Relaxed structures from a DFT study of interstitial Cu at the Lomer edge dislocation in Si (Fd-3m)

They can include metastable forms and reference structures, such as a clean host or a free molecule. Learned potentials proposed many of the starting structures, and made any amorphous part.

The defect in the dipole's cell (CuSi560, charge +1), relaxed in r2SCAN:
561
Lattice="19.118 -19.3038 -1.9265 19.1181 19.3038 1.9234 0 0 15.3992" pbc="T T T"
Si 19.209 -17.242 -0.006
Si 21.224 -15.859 -0.005
Si 17.412 -15.82 -0.008
Si 15.892 -11.676 -0.001
Si 19.629 -11.733 -0.004
Si 23.468 -11.727 -0.007
Si 12.124 -11.554 0.002
Si 25.447 -10.363 -0.01
Si 10.192 -10.29 0.001
Si 14.047 -10.291 0
Si 17.781 -10.315 -0.002
Si 21.55 -10.34 -0.006
Si 8.272 -6.471 0
Si 12.111 -6.469 -0.001
Si 15.82 -6.308 -0.001
Si 19.523 -6.192 -0.004
Si 23.388 -6.163 -0.006
Si 27.346 -6.024 -0.009
Si 31.274 -6.025 -0.009
Si 10.191 -5.235 -0.001
Si 6.49 -5.021 -0.001
Si 13.894 -5.02 -0.001
Si 17.571 -4.812 -0.003
Si 21.386 -4.803 -0.005
Si 25.279 -4.736 -0.008
Si 33.341 -4.738 -0.012
Si 29.312 -4.559 -0.016
Si 9.001 -1.242 -0.002
Si 11.382 -1.242 -0.001
Si 5.414 -0.762 -0.002
Si 14.97 -0.761 -0.003
Si 1.548 -0.706 -0.002
Si 18.839 -0.706 -0.004
Si 22.709 -0.665 -0.006
Si 35.917 -0.663 -0.008
Si 26.649 -0.545 -0.011
Si 31.978 -0.541 -0.012
Si 18.87 -18.584 1.922
Si 17.588 -14.472 1.922
Si 21.399 -14.489 1.921
Si 19.538 -13.096 1.922
Si 23.399 -13.128 1.919
Si 15.828 -12.988 1.924
Si 10.192 -9.01 1.926
Si 14.045 -9.007 1.925
Si 17.778 -8.981 1.923
Si 21.545 -8.952 1.919
Si 25.441 -8.931 1.915
Si 29.307 -8.92 1.916
Si 8.26 -7.745 1.925
Si 12.122 -7.744 1.924
Si 15.889 -7.62 1.924
Si 19.621 -7.559 1.921
Si 23.461 -7.567 1.916
Si 27.366 -7.482 1.909
Si 10.191 -3.99 1.924
Si 6.583 -3.721 1.924
Si 13.8 -3.719 1.923
Si 17.379 -3.457 1.922
Si 21.201 -3.435 1.92
Si 25.142 -3.34 1.917
Si 33.48 -3.341 1.913
Si 29.302 -3.094 1.916
Si 8.503 -2.474 1.923
Si 11.879 -2.475 1.924
Si 4.989 -2.095 1.923
Si 15.394 -2.093 1.922
Si 19.187 -2.049 1.921
Si 23.038 -2.017 1.918
Si 35.583 -2.015 1.916
Si 27.035 -1.892 1.914
Si 31.592 -1.889 1.914
Si 7.941 1.9 1.922
Si 12.444 1.9 1.922
Si 3.945 2.027 1.922
Si 16.443 2.027 1.921
Si 20.299 2.059 1.92
Si 24.088 2.104 1.914
Si 34.551 2.126 1.901
Si 27.643 2.44 1.939
Si 30.993 2.467 1.898
Si 10.192 3.118 1.921
Si 6.048 3.35 1.921
Si 14.338 3.349 1.921
Si 18.283 3.443 1.921
Si 22.106 3.468 1.92
Si 25.714 3.696 1.939
Si 32.922 3.715 1.932
Si 29.306 3.981 1.939
Si 8.256 7.491 1.919
Si 12.128 7.491 1.92
Si 16.034 7.576 1.921
Si 19.877 7.566 1.922
Si 23.614 7.62 1.925
Si 27.38 7.746 1.925
Si 10.192 8.935 1.917
Si 14.054 8.942 1.919
Si 17.954 8.959 1.921
Si 21.724 8.983 1.923
Si 25.456 9.009 1.925
Si 23.682 12.994 1.923
Si 16.115 13.14 1.92
Si 19.98 13.109 1.922
Si 18.117 14.499 1.921
Si 21.93 14.489 1.922
Si 19.21 -17.242 3.849
Si 21.225 -15.859 3.847
Si 15.892 -11.676 3.85
Si 19.629 -11.732 3.848
Si 23.469 -11.726 3.845
Si 25.448 -10.361 3.843
Si 17.781 -10.315 3.848
Si 21.551 -10.339 3.845
Si 8.271 -6.471 3.85
Si 12.11 -6.47 3.849
Si 15.819 -6.308 3.849
Si 19.519 -6.193 3.846
Si 23.379 -6.168 3.841
Si 27.326 -6.039 3.833
Si 31.265 -6.027 3.841
Si 10.19 -5.235 3.849
Si 6.489 -5.021 3.849
Si 13.892 -5.02 3.849
Si 17.568 -4.812 3.847
Si 21.38 -4.804 3.845
Si 25.265 -4.741 3.838
Si 33.338 -4.748 3.827
Si 29.283 -4.577 3.816
Si 9.001 -1.242 3.848
Si 11.382 -1.242 3.849
Si 5.417 -0.763 3.848
Si 14.967 -0.761 3.847
Si 1.555 -0.707 3.848
Si 18.833 -0.706 3.846
Si 22.694 -0.667 3.843
Si 35.935 -0.667 3.842
Si 26.601 -0.548 3.836
Si 32.097 -0.509 3.806
Si 7.548 0.55 3.847
Si 12.835 0.55 3.847
Si 3.613 0.674 3.848
Si 16.773 0.673 3.846
Si 20.639 0.716 3.846
Si 24.489 0.779 3.841
Si 34.184 0.828 3.841
Si 10.193 4.579 3.846
Si 6.171 4.747 3.846
Si 14.214 4.746 3.846
Si 18.107 4.813 3.846
Si 21.923 4.821 3.847
Si 33.017 5.029 3.848
Si 8.232 6.043 3.845
Si 12.153 6.043 3.845
Si 16.105 6.174 3.846
Si 19.971 6.2 3.847
Si 23.682 6.306 3.848
Si 17.957 10.349 3.846
Si 21.725 10.319 3.848
Si 25.456 10.294 3.849
Si 14.054 10.377 3.845
Si 16.039 11.735 3.843
Si 19.88 11.742 3.847
Si 23.613 11.682 3.848
Si 12.125 11.829 3.841
Si 22.122 15.845 3.847
Si 18.302 15.869 3.846
Si 20.316 17.255 3.846
Si 17.413 -15.82 3.852
Si 12.124 -11.553 3.852
Si 10.192 -10.29 3.851
Si 14.048 -10.29 3.85
Si 28.127 1.194 3.896
Si 30.556 1.266 3.876
Si 25.613 5.017 3.85
Si 29.314 5.24 3.854
Si 27.391 6.471 3.85
Si 31.233 6.476 3.85
Cu 29.788 -0.942 4.761
Si 29.17 -3.089 5.71
Si 18.865 -18.586 5.774
Si 17.589 -14.47 5.779
Si 21.4 -14.489 5.772
Si 19.539 -13.096 5.774
Si 23.399 -13.128 5.77
Si 15.83 -12.984 5.777
Si 10.192 -9.01 5.776
Si 14.046 -9.007 5.775
Si 17.778 -8.981 5.774
Si 21.546 -8.95 5.771
Si 25.444 -8.926 5.769
Si 29.308 -8.917 5.766
Si 8.26 -7.746 5.775
Si 12.122 -7.744 5.775
Si 15.889 -7.62 5.774
Si 19.621 -7.558 5.772
Si 23.462 -7.564 5.77
Si 27.371 -7.474 5.765
Si 10.19 -3.99 5.774
Si 6.583 -3.721 5.774
Si 13.798 -3.721 5.774
Si 17.373 -3.458 5.772
Si 21.184 -3.438 5.771
Si 25.087 -3.359 5.769
Si 33.515 -3.375 5.759
Si 8.503 -2.474 5.773
Si 11.878 -2.475 5.774
Si 4.99 -2.095 5.774
Si 15.39 -2.094 5.772
Si 19.177 -2.049 5.772
Si 23.012 -2.016 5.771
Si 35.594 -2.011 5.772
Si 26.941 -1.886 5.767
Si 31.76 -1.796 5.782
Si 7.941 1.9 5.772
Si 12.444 1.9 5.772
Si 3.945 2.027 5.773
Si 16.443 2.026 5.772
Si 20.299 2.059 5.772
Si 24.092 2.105 5.773
Si 34.549 2.13 5.788
Si 27.634 2.469 5.796
Si 31.015 2.497 5.806
Si 10.192 3.117 5.771
Si 6.048 3.35 5.772
Si 14.338 3.348 5.772
Si 18.283 3.443 5.772
Si 22.108 3.467 5.773
Si 25.704 3.713 5.773
Si 32.938 3.739 5.779
Si 29.312 3.995 5.778
Si 8.256 7.491 5.77
Si 12.128 7.491 5.77
Si 16.034 7.576 5.771
Si 19.877 7.566 5.772
Si 23.615 7.62 5.773
Si 27.38 7.747 5.775
Si 10.191 8.935 5.768
Si 14.054 8.942 5.77
Si 17.954 8.96 5.771
Si 21.725 8.983 5.772
Si 25.456 9.01 5.773
Si 23.681 12.994 5.773
Si 16.116 13.134 5.768
Si 19.979 13.109 5.772
Si 18.116 14.499 5.77
Si 21.93 14.489 5.772
Si 19.208 -17.242 7.699
Si 21.223 -15.86 7.697
Si 17.407 -15.825 7.704
Si 15.893 -11.674 7.702
Si 19.629 -11.731 7.699
Si 23.469 -11.725 7.695
Si 12.123 -11.554 7.703
Si 25.448 -10.361 7.693
Si 10.191 -10.29 7.701
Si 14.047 -10.29 7.701
Si 17.782 -10.314 7.7
Si 21.551 -10.339 7.697
Si 8.272 -6.472 7.7
Si 12.11 -6.471 7.7
Si 15.819 -6.309 7.7
Si 19.52 -6.194 7.698
Si 23.382 -6.166 7.697
Si 27.344 -6.01 7.68
Si 31.267 -6.01 7.679
Si 10.19 -5.236 7.699
Si 6.49 -5.022 7.699
Si 13.892 -5.021 7.699
Si 17.569 -4.813 7.698
Si 21.382 -4.804 7.698
Si 25.268 -4.737 7.698
Si 33.342 -4.74 7.701
Si 29.306 -4.521 7.687
Si 9.001 -1.242 7.698
Si 11.382 -1.242 7.699
Si 5.415 -0.763 7.699
Si 14.969 -0.761 7.697
Si 1.551 -0.706 7.7
Si 18.836 -0.706 7.698
Si 22.704 -0.664 7.699
Si 35.924 -0.663 7.701
Si 26.637 -0.537 7.704
Si 32.02 -0.495 7.74
Si 7.548 0.55 7.698
Si 12.836 0.55 7.697
Si 3.611 0.674 7.699
Si 16.775 0.673 7.697
Si 20.644 0.716 7.697
Si 24.509 0.773 7.699
Si 34.143 0.798 7.715
Si 28.123 1.231 7.713
Si 30.509 1.247 7.711
Si 10.193 4.579 7.696
Si 6.172 4.747 7.697
Si 14.214 4.746 7.696
Si 18.107 4.813 7.697
Si 21.923 4.821 7.698
Si 25.612 5.018 7.698
Si 33.02 5.034 7.707
Si 29.312 5.241 7.704
Si 8.232 6.043 7.695
Si 12.153 6.043 7.695
Si 16.105 6.174 7.696
Si 19.971 6.2 7.697
Si 23.682 6.307 7.697
Si 27.389 6.473 7.699
Si 31.232 6.477 7.701
Si 17.956 10.35 7.696
Si 21.725 10.319 7.697
Si 25.456 10.293 7.699
Si 14.055 10.378 7.694
Si 16.038 11.737 7.696
Si 19.881 11.742 7.697
Si 23.613 11.681 7.698
Si 12.126 11.831 7.692
Si 22.124 15.843 7.698
Si 18.308 15.866 7.697
Si 20.32 17.256 7.697
Si 18.858 -18.588 9.622
Si 17.587 -14.473 9.628
Si 21.399 -14.489 9.621
Si 19.537 -13.098 9.624
Si 23.399 -13.128 9.62
Si 15.827 -12.988 9.626
Si 10.191 -9.012 9.627
Si 14.044 -9.009 9.627
Si 17.777 -8.981 9.626
Si 21.547 -8.95 9.621
Si 25.448 -8.921 9.614
Si 29.309 -8.913 9.614
Si 8.26 -7.747 9.626
Si 12.121 -7.745 9.625
Si 15.888 -7.621 9.625
Si 19.621 -7.559 9.623
Si 23.463 -7.565 9.621
Si 27.376 -7.464 9.61
Si 10.191 -3.99 9.624
Si 6.583 -3.721 9.624
Si 13.801 -3.719 9.623
Si 17.381 -3.457 9.622
Si 21.204 -3.433 9.621
Si 25.149 -3.336 9.621
Si 33.474 -3.335 9.62
Si 29.31 -3.079 9.619
Si 8.503 -2.474 9.623
Si 11.88 -2.475 9.624
Si 4.989 -2.095 9.624
Si 15.395 -2.094 9.622
Si 19.188 -2.049 9.622
Si 23.043 -2.016 9.622
Si 35.58 -2.016 9.623
Si 27.043 -1.888 9.623
Si 31.583 -1.885 9.628
Si 7.941 1.9 9.622
Si 12.444 1.9 9.622
Si 3.944 2.027 9.623
Si 16.443 2.026 9.622
Si 20.299 2.059 9.622
Si 24.094 2.104 9.625
Si 34.543 2.123 9.639
Si 27.624 2.475 9.634
Si 31.004 2.486 9.635
Si 10.192 3.117 9.621
Si 6.048 3.349 9.622
Si 14.338 3.348 9.621
Si 18.283 3.443 9.622
Si 22.108 3.466 9.623
Si 25.699 3.718 9.624
Si 32.928 3.728 9.628
Si 29.31 3.993 9.627
Si 8.256 7.492 9.62
Si 12.128 7.492 9.619
Si 16.034 7.577 9.621
Si 19.877 7.566 9.622
Si 23.614 7.621 9.622
Si 27.379 7.747 9.625
Si 10.192 8.937 9.618
Si 14.054 8.943 9.619
Si 17.954 8.96 9.621
Si 21.724 8.983 9.622
Si 25.456 9.01 9.624
Si 23.682 12.993 9.623
Si 16.117 13.138 9.621
Si 19.981 13.108 9.623
Si 18.118 14.499 9.624
Si 21.931 14.488 9.623
Si 19.206 -17.243 11.546
Si 21.222 -15.86 11.545
Si 17.398 -15.835 11.548
Si 19.63 -11.73 11.547
Si 23.471 -11.723 11.543
Si 25.451 -10.357 11.541
Si 21.552 -10.338 11.545
Si 8.272 -6.471 11.55
Si 12.111 -6.469 11.549
Si 15.821 -6.307 11.549
Si 19.523 -6.191 11.547
Si 23.389 -6.162 11.544
Si 27.347 -6.022 11.538
Si 31.274 -6.023 11.539
Si 10.191 -5.235 11.549
Si 6.49 -5.021 11.549
Si 13.894 -5.02 11.548
Si 17.572 -4.812 11.547
Si 21.387 -4.803 11.546
Si 25.281 -4.735 11.543
Si 33.341 -4.737 11.542
Si 29.312 -4.56 11.535
Si 9.001 -1.242 11.548
Si 11.382 -1.242 11.548
Si 5.414 -0.762 11.548
Si 14.97 -0.761 11.547
Si 1.547 -0.706 11.548
Si 18.84 -0.706 11.547
Si 22.711 -0.663 11.547
Si 35.914 -0.661 11.547
Si 26.653 -0.538 11.547
Si 7.547 0.549 11.547
Si 12.837 0.549 11.547
Si 3.609 0.673 11.548
Si 16.777 0.673 11.546
Si 20.648 0.715 11.546
Si 24.519 0.769 11.547
Si 34.109 0.774 11.55
Si 10.193 4.579 11.546
Si 6.172 4.748 11.546
Si 14.214 4.747 11.546
Si 18.106 4.813 11.546
Si 21.923 4.821 11.547
Si 25.607 5.021 11.55
Si 8.232 6.044 11.545
Si 12.153 6.044 11.545
Si 16.105 6.174 11.546
Si 19.971 6.199 11.547
Si 23.679 6.309 11.549
Si 17.956 10.35 11.546
Si 21.727 10.317 11.549
Si 14.053 10.383 11.54
Si 16.039 11.738 11.546
Si 19.882 11.74 11.548
Si 23.614 11.68 11.548
Si 12.123 11.84 11.537
Si 22.122 15.845 11.548
Si 18.3 15.87 11.548
Si 20.315 17.254 11.547
Si 15.888 -11.679 11.553
Si 12.121 -11.559 11.555
Si 10.191 -10.293 11.552
Si 14.044 -10.294 11.552
Si 17.779 -10.318 11.55
Si 31.974 -0.534 11.551
Si 28.121 1.241 11.556
Si 30.503 1.243 11.551
Si 33.017 5.029 11.552
Si 29.31 5.239 11.553
Si 27.389 6.471 11.55
Si 31.231 6.474 11.551
Si 25.457 10.292 11.55
Si 18.859 -18.587 13.47
Si 17.588 -14.472 13.466
Si 21.399 -14.489 13.469
Si 19.538 -13.097 13.469
Si 23.399 -13.128 13.467
Si 15.823 -12.994 13.478
Si 10.192 -9.01 13.475
Si 14.046 -9.007 13.474
Si 17.779 -8.98 13.473
Si 21.548 -8.949 13.47
Si 25.447 -8.924 13.467
Si 29.31 -8.916 13.466
Si 8.26 -7.746 13.475
Si 12.122 -7.744 13.474
Si 15.889 -7.62 13.473
Si 19.623 -7.558 13.471
Si 23.466 -7.563 13.468
Si 27.375 -7.471 13.464
Si 10.191 -3.989 13.473
Si 6.583 -3.72 13.473
Si 13.801 -3.719 13.473
Si 17.382 -3.456 13.471
Si 21.206 -3.433 13.47
Si 25.152 -3.338 13.467
Si 33.47 -3.338 13.466
Si 29.311 -3.098 13.46
Si 8.503 -2.474 13.473
Si 11.88 -2.475 13.473
Si 4.988 -2.095 13.473
Si 15.396 -2.094 13.472
Si 19.19 -2.049 13.471
Si 23.046 -2.017 13.469
Si 35.577 -2.017 13.468
Si 27.048 -1.894 13.465
Si 31.574 -1.894 13.467
Si 7.94 1.9 13.471
Si 12.445 1.9 13.471
Si 3.943 2.026 13.472
Si 16.444 2.026 13.471
Si 20.3 2.059 13.471
Si 24.096 2.102 13.47
Si 34.53 2.108 13.471
Si 27.62 2.478 13.478
Si 31.004 2.481 13.471
Si 10.192 3.117 13.47
Si 6.047 3.349 13.471
Si 14.338 3.348 13.471
Si 18.283 3.443 13.471
Si 22.11 3.464 13.471
Si 25.698 3.72 13.476
Si 32.926 3.724 13.475
Si 29.31 3.99 13.477
Si 8.257 7.493 13.468
Si 12.128 7.493 13.468
Si 16.033 7.578 13.469
Si 19.877 7.566 13.471
Si 23.617 7.616 13.478
Si 27.38 7.743 13.477
Si 10.193 8.939 13.467
Si 14.052 8.946 13.467
Si 17.954 8.961 13.471
Si 21.727 8.98 13.475
Si 25.457 9.007 13.476
Si 23.682 12.994 13.473
Si 16.115 13.14 13.47
Si 19.98 13.109 13.472
Si 18.117 14.499 13.472
Si 21.931 14.489 13.472
Si 7.547 0.55 15.397
Si 12.837 0.55 15.396
Si 3.609 0.673 15.397
Si 16.776 0.673 15.396
Si 20.647 0.715 15.395
Si 24.516 0.767 15.393
Si 34.112 0.772 15.393
Si 28.119 1.231 15.395
Si 30.5 1.228 15.382
Si 10.193 4.579 15.394
Si 6.172 4.748 15.395
Si 14.214 4.747 15.395
Si 18.106 4.814 15.395
Si 21.922 4.821 15.395
Si 25.617 5.008 15.41
Si 33.01 5.021 15.403
Si 29.31 5.228 15.406
Si 8.232 6.044 15.393
Si 12.153 6.044 15.393
Si 16.104 6.175 15.395
Si 19.971 6.2 15.395
Si 23.686 6.301 15.405
Si 27.391 6.466 15.404
Si 31.228 6.468 15.404
Si 21.726 10.319 15.398
Si 25.457 10.293 15.399
Si 14.056 10.378 15.394
Si 17.956 10.35 15.396
Si 16.039 11.738 15.395
Si 19.881 11.741 15.397
Si 23.613 11.681 15.398
Si 12.129 11.831 15.391
Si 22.121 15.845 15.397
Si 18.298 15.87 15.396
Si 20.314 17.254 15.396
